Relaxed structures from a DFT study of these cases:
- bulk wurtzite Al0.67Sc0.33N; ordered alloy with zigzag chains of the rarer cation, stress-free
- bulk fcc Al; stress-free
- a shorted capacitor of wurtzite Al0.67Sc0.33N (0001) between Al(111) electrodes; 8 cation planes thick, ordered alloy with zigzag chains of the rarer cation, fcc Al strained to fit the film, abrupt single-domain model

They can include metastable forms, forms that only their symmetry keeps from distorting, and reference structures, such as a clean host or a free molecule. Many lattices were held, and may come from another functional. Learned potentials proposed many of the starting structures, and made any amorphous part.

A periodic stack of film and electrode (36 Al, 27 N and 8 Sc atoms), relaxed in r2SCAN+rVV10 with its third lattice vector free:
71
Lattice="5.6364 0 0 -2.8182 4.9051 0 -1.7725 -1.1572 33.9163" pbc="T T T"
Al 2.853 1.609 0.002
Al 0.037 3.137 0.011
N 2.92 1.708 1.869
N 0.102 3.036 1.875
N 2.682 4.824 1.946
Sc -0.883 4.825 2.294
Al -0.93 1.577 2.418
Al 1.889 3.165 2.419
N -0.998 1.685 4.306
N 1.821 3.056 4.307
N 2.036 -0.081 4.503
Sc -0.042 -0.082 4.822
Al 2.854 1.6 4.876
Al 0.036 3.142 4.874
N 2.935 1.703 6.767
N 0.117 3.038 6.766
N -0.118 -0.082 7.003
Sc 1.981 -0.082 7.25
Al -0.929 1.606 7.361
Al 1.889 3.135 7.36
N -1.008 1.708 9.245
N 1.811 3.035 9.245
N 2.053 -0.081 9.44
Sc -0.04 -0.081 9.701
Al 2.855 1.599 9.831
Al 0.036 3.144 9.83
N 2.929 1.699 11.717
N 0.11 3.043 11.714
N -0.119 -0.081 11.9
Sc 1.964 -0.082 12.193
Al -0.926 1.596 12.29
Al 1.89 3.147 12.288
N -1.001 1.697 14.175
N 1.813 3.045 14.171
N 2.044 -0.083 14.408
Sc -0.054 -0.084 14.677
Al 2.859 1.613 14.757
Al 0.042 3.13 14.769
N 2.946 1.731 16.635
N 0.13 3.013 16.658
N -0.137 -0.086 16.886
Sc 1.994 -0.072 17.064
Al -0.943 1.611 17.256
Al 1.889 3.119 17.269
Al 0.002 -0.075 19.17
N 1.894 -0.056 19.17
N -0.948 1.568 19.158
N 1.889 3.168 19.184
Al 0 3.198 19.724
Al 2.831 1.553 19.864
Al -0.362 3.135 22.223
Al 2.96 1.407 22.587
Al -0.352 1.354 24.105
Al -2.073 3.791 24.082
Al 3.685 -0.823 24.276
Al 1.061 0.53 26.242
Al -3.272 2.958 26.395
Al -0.478 2.972 26.428
Al -1.846 0.616 26.532
Al -0.332 -0.346 28.605
Al 2.376 -0.313 28.739
Al 0.939 2.034 28.654
Al -1.852 2.108 29.07
Al 1.107 3.663 30.655
Al 2.549 0.925 31.386
Al -0.184 1.439 31.373
Al -2.093 3.705 31.533
N 2.82 0.618 33.272
N -0.01 1.817 33.267
N -2.454 3.664 33.506
Sc 1.011 3.664 33.589

A periodic stack of film and electrode (36 Al, 27 N and 8 Sc atoms), relaxed in r2SCAN+rVV10 with its third lattice vector free:
71
Lattice="5.6364 0 0 -2.8182 4.9051 0 -0.6225 3.6372 33.6499" pbc="T T T"
Al 2.625 1.693 0.015
Al -0.199 3.25 0.016
N 2.683 1.792 1.894
N -0.138 3.153 1.894
N 2.465 4.927 2.067
Sc -1.102 4.926 2.399
Al 4.468 1.694 2.466
Al 1.65 3.252 2.462
N 4.387 1.804 4.356
N 1.569 3.145 4.353
N -1.017 4.927 4.575
Sc 2.525 4.926 4.846
Al 2.611 1.708 4.946
Al -0.206 3.242 4.947
N 2.688 1.808 6.831
N -0.13 3.142 6.832
N 2.451 4.928 7.03
Sc -1.094 4.928 7.308
Al 4.464 1.703 7.419
Al 1.646 3.247 7.42
N 4.388 1.804 9.303
N 1.57 3.147 9.303
N -1.018 4.928 9.508
Sc 2.528 4.928 9.797
Al 2.611 1.707 9.89
Al -0.207 3.244 9.889
N 2.689 1.813 11.772
N -0.127 3.14 11.771
N 2.449 4.929 12.004
Sc -1.08 4.929 12.247
Al 4.458 1.716 12.374
Al 1.64 3.238 12.377
N 4.377 1.827 14.257
N 1.559 3.129 14.265
N -0.992 4.928 14.423
Sc 2.545 4.934 14.665
Al 2.608 1.694 14.853
Al -0.215 3.257 14.855
N -0.149 3.149 16.764
N 2.44 4.941 16.791
N -0.149 6.707 16.755
Al 1.658 3.299 17.266
Sc -1.149 4.927 17.3
Al 1.645 6.568 17.302
Al 4.491 3.235 19.961
Al 1.693 3.25 20.035
Al 0.313 5.682 19.971
Al 3.108 5.721 20.027
Al 3.148 2.423 22.278
Al -1.107 4.896 22.334
Al 0.294 2.433 22.378
Al 1.714 4.885 22.366
Al 3.182 4.03 24.715
Al 0.281 4.094 24.689
Al -1.026 6.556 24.655
Al 1.77 6.463 24.787
Al 1.614 3.543 26.911
Al 3.525 5.668 26.922
Al 1.583 7.824 27.187
Al 1.736 5.418 28.782
Al -0.586 6.795 28.781
N 1.984 5.273 30.621
N -0.828 6.934 30.621
N 4.82 3.653 31.083
Al 3.865 5.294 31.193
Al 1.056 6.918 31.226
Al 1.066 3.646 31.257
N 3.756 5.479 33.06
N 0.941 6.745 33.082
N 1.251 3.657 33.192
Sc 4.759 3.663 33.451
